Relaxed point defects in ZrHf2O6 (P-31m)

Each is one defect in a periodic cell, named by the atoms that it adds and removes. Nearby atoms may have rearranged, and its site needn't be the most stable one. Unless it was free, the lattice is the bulk crystal's, which may come from another functional.

Zr in place of one O atom (Hf16O47Zr9, charge -1, atomic moments summing to 0.7 μB), loosely relaxed in r2SCAN:
72
Lattice="-2.6672 4.6198 -9.1 2.6672 -4.6198 -9.1 -10.669 0 0" pbc="T T T"
Zr -8.076 -0.005 -18.102
Zr -0.234 0.003 -18.052
O -3.483 -0.005 -16.998
O -4.491 -1.509 -14.88
O -4.49 1.531 -14.869
O 0.794 -1.581 -14.786
O -1.794 -0.01 -14.826
O -9.888 1.552 -14.805
O -7.133 0.025 -14.654
Zr -5.301 0.001 -13.605
Zr -0.042 -0.001 -13.581
O -6.233 -1.53 -12.472
O -6.204 1.527 -12.452
O -0.925 1.527 -12.454
O -0.903 -1.517 -12.443
O -8.891 -0.11 -12.425
O -3.524 0.115 -12.406
Hf -5.279 -3.082 -11.521
Hf -10.593 3.07 -11.491
Hf -0.019 -3.062 -11.385
Hf -2.684 -1.457 -11.375
Hf -7.999 1.451 -11.421
Hf -5.348 3.073 -11.398
Hf -7.946 -1.651 -11.276
Hf -2.617 1.653 -11.232
O -1.761 -2.986 -10.275
O -9.758 -1.572 -10.268
O -4.452 -1.542 -10.322
O -7.104 -0.046 -10.278
O -9.764 1.527 -10.328
O -4.438 1.577 -10.259
O -7.099 2.983 -10.294
O -6.959 -3.165 -10.194
O -1.766 0.045 -10.25
O -12.284 3.168 -10.17
Zr -10.674 0.019 -9.079
Zr -5.357 -0.016 -9.081
O -3.736 -3.162 -7.967
O -3.543 -0.019 -7.951
O -9.063 3.164 -7.962
O 1.711 -2.992 -7.886
O -0.909 -1.567 -7.908
O -8.887 0.022 -7.927
O -6.257 1.56 -7.907
O -3.614 2.995 -7.889
O -6.206 -1.472 -7.818
O -11.519 1.481 -7.813
Hf -2.736 -1.625 -6.921
Hf -8.077 1.628 -6.897
Hf -0.023 -3.065 -6.772
Hf -8.005 -1.471 -6.818
Hf -2.659 1.466 -6.831
Hf -5.347 3.048 -6.775
Hf -5.418 -3.079 -6.59
Hf -10.743 3.091 -6.567
O -4.385 -1.471 -5.726
O 0.88 -1.529 -5.722
O -1.808 -0.072 -5.747
O -7.145 0.069 -5.749
O -9.723 1.495 -5.688
O -4.438 1.508 -5.746
Zr -5.356 0.022 -4.55
Zr -0.028 -0.02 -4.56
O -6.156 -1.702 -3.505
O -6.163 1.725 -3.498
O -8.874 -0.022 -3.401
O -0.858 -1.518 -3.299
O -3.592 0.007 -3.343
O -11.542 1.518 -3.324
O -6.702 0.014 -1.632
O -1.895 0.007 -1.211
Zr -5.169 -0.013 -0.096
